Relaxed surfaces of CdSnPdPt (Cmcm)

Miller indices refer to the conventional cell with roughly a = 3.7 Å, b = 18.7 Å, c = 4.1 Å. A slab's termination, or an adsorbate's site, needn't be the most stable one. Unless it was free, the lattice is the bulk crystal's, which may come from another functional.

A (131) slab (10 Cd, 10 Pd, 10 Pt and 10 Sn atoms), relaxed in PBEsol:
40
Lattice="5.5392 0 0 -2.0595 10.22 0 0 0 25.6363" pbc="T T F"
Cd -0.261 2.782 7.439
Pt 0.959 5.338 7.485
Sn 3.724 5.639 7.455
Cd 1.435 0.453 7.843
Pd 2.513 3.044 7.85
Pd 4.186 0.28 8.071
Sn 1.106 7.9 8.261
Pt 3.857 8.156 8.454
Pt 4.347 4.219 9.742
Sn 1.545 4.589 9.979
Cd 3.126 1.726 10.111
Pd 0.385 1.901 10.117
Pd -0.081 9.449 10.422
Cd 2.697 9.586 10.557
Sn -1.244 6.722 10.732
Pt 1.512 7.09 10.945
Pt 1.956 3.114 12.257
Sn 4.722 3.509 12.372
Cd 0.804 0.62 12.588
Pd 3.572 0.803 12.664
Pd 3.127 8.321 12.972
Cd 0.356 8.504 13.048
Sn 1.977 5.615 13.264
Pt -0.796 6.01 13.379
Pt -0.352 2.034 14.691
Sn 2.404 2.402 14.904
Cd 1.942 9.757 15.079
Pd -0.819 9.894 15.214
Pd 0.774 7.223 15.519
Cd 3.574 7.398 15.526
Sn -0.386 4.535 15.658
Pt 2.352 4.905 15.894
Pt 2.842 0.968 17.182
Sn 0.054 1.224 17.375
Pd 2.513 8.844 17.566
Pd 4.186 6.08 17.786
Cd -0.275 8.671 17.793
Sn 2.975 3.485 18.182
Pt 0.2 3.786 18.151
Cd 1.421 6.342 18.197

A (111) slab (8 Cd, 8 Pd, 8 Pt and 8 Sn atoms), relaxed in PBEsol:
32
Lattice="5.5392 0 0 1.1599 9.4611 0 0 0 24.1842" pbc="T T F"
Cd 2.407 8.971 7.167
Pd 5.203 8.606 7.466
Pt 4.424 3.641 7.922
Sn 1.637 3.964 7.991
Sn 4.317 6.249 8.252
Pt 1.574 6.624 8.328
Cd 3.073 1.357 8.646
Pd 0.306 1.451 8.886
Pd 3.195 8.486 9.817
Cd 5.941 8.566 10.018
Pt 1.897 3.172 10.61
Sn 4.676 3.602 10.571
Sn 1.94 5.844 10.873
Pt 4.692 6.262 11.003
Pd 3.584 1.108 11.482
Cd 0.809 0.843 11.588
Cd 3.57 8.223 12.597
Pd 6.334 7.958 12.702
Pt 5.226 2.804 13.181
Sn 2.439 3.222 13.311
Sn 5.243 5.465 13.614
Pt 2.483 5.894 13.575
Cd 3.977 0.501 14.167
Pd 1.184 0.581 14.368
Pd 4.073 7.615 15.298
Cd 1.307 7.709 15.539
Pt 2.806 2.442 15.856
Sn 5.601 2.817 15.932
Sn 2.742 5.102 16.194
Pt 5.494 5.426 16.262
Pd 4.716 0.46 16.718
Cd 1.972 0.095 17.018

A (001) slab (6 Cd, 6 Pd, 6 Pt and 6 Sn atoms), relaxed in PBEsol:
24
Lattice="3.5846 0 0 -1.7923 9.3619 0 0 0 24.9373" pbc="T T F"
Cd 0 1.055 7.017
Sn 1.792 5.953 7.248
Pd 0 8.156 7.247
Pt 1.792 3.285 7.402
Pd 1.792 1.166 9.218
Sn 0 3.559 9.342
Cd 1.792 8.4 9.275
Pt 0 6.242 9.388
Cd 0 0.981 11.383
Pt 1.792 3.105 11.406
Pd 0 8.205 11.411
Sn 1.792 5.814 11.457
Pd 1.792 1.157 13.526
Sn 0 3.548 13.48
Pt 0 6.256 13.531
Cd 1.792 8.381 13.554
Pt 1.792 3.12 15.549
Sn 1.792 5.803 15.595
Cd 0 0.962 15.662
Pd 0 8.196 15.719
Pt 0 6.077 17.536
Pd 1.792 1.206 17.69
Sn 0 3.409 17.689
Cd 1.792 8.307 17.92

A (101) slab (16 Cd, 16 Pd, 16 Pt and 16 Sn atoms), relaxed in PBEsol:
64
Lattice="5.5392 0 0 0 18.7238 0 0 0 23.9449" pbc="T T F"
Cd 1.74 10.348 7.123
Cd 4.51 17.738 7.123
Pt 2.112 3.233 7.337
Sn 4.849 3.485 7.336
Sn 2.079 5.877 7.336
Pt 4.882 6.129 7.337
Pd 4.531 10.693 7.48
Pd 1.761 17.393 7.48
Cd 0.811 1.037 8.335
Cd 3.581 8.325 8.335
Pd 3.585 1.193 8.55
Pd 0.816 8.169 8.55
Pt 0.911 12.5 8.603
Sn 3.653 12.927 8.564
Sn 0.884 15.158 8.564
Pt 3.681 15.586 8.603
Pd 2.527 10.436 9.821
Pd 5.296 17.65 9.821
Pt 5.168 3.126 10.04
Sn 2.399 3.55 9.972
Sn 5.169 5.812 9.972
Pt 2.398 6.236 10.04
Cd 5.286 10.334 10.002
Cd 2.516 17.751 10.002
Pd 1.284 1.183 11.179
Pd 4.054 8.179 11.179
Sn 1.28 12.928 11.229
Sn 4.049 15.158 11.229
Cd 4.045 0.979 11.333
Cd 1.275 8.383 11.333
Pt 4.031 12.463 11.27
Pt 1.262 15.623 11.27
Cd 2.844 10.341 12.612
Cd 0.074 17.745 12.612
Pt 2.857 3.101 12.675
Sn 0.07 3.566 12.716
Sn 2.839 5.796 12.716
Pt 0.088 6.261 12.675
Pd 0.065 10.545 12.765
Pd 2.835 17.541 12.765
Cd 1.603 0.973 13.943
Cd 4.372 8.389 13.943
Pt 1.721 12.488 13.905
Pt 4.491 15.598 13.905
Sn 4.49 12.912 13.973
Sn 1.72 15.174 13.973
Pd 4.362 1.074 14.124
Pd 1.593 8.288 14.124
Pt 0.438 3.138 15.342
Pt 3.208 6.224 15.342
Sn 3.235 3.566 15.381
Sn 0.466 5.796 15.381
Pd 3.303 10.555 15.394
Pd 0.534 17.531 15.394
Cd 0.538 10.399 15.609
Cd 3.308 17.686 15.609
Pd 2.358 1.331 16.465
Pd 5.127 8.031 16.465
Pt 4.777 12.595 16.608
Sn 2.04 12.847 16.609
Sn 4.81 15.239 16.609
Pt 2.007 15.491 16.608
Cd 5.148 0.986 16.822
Cd 2.379 8.376 16.822
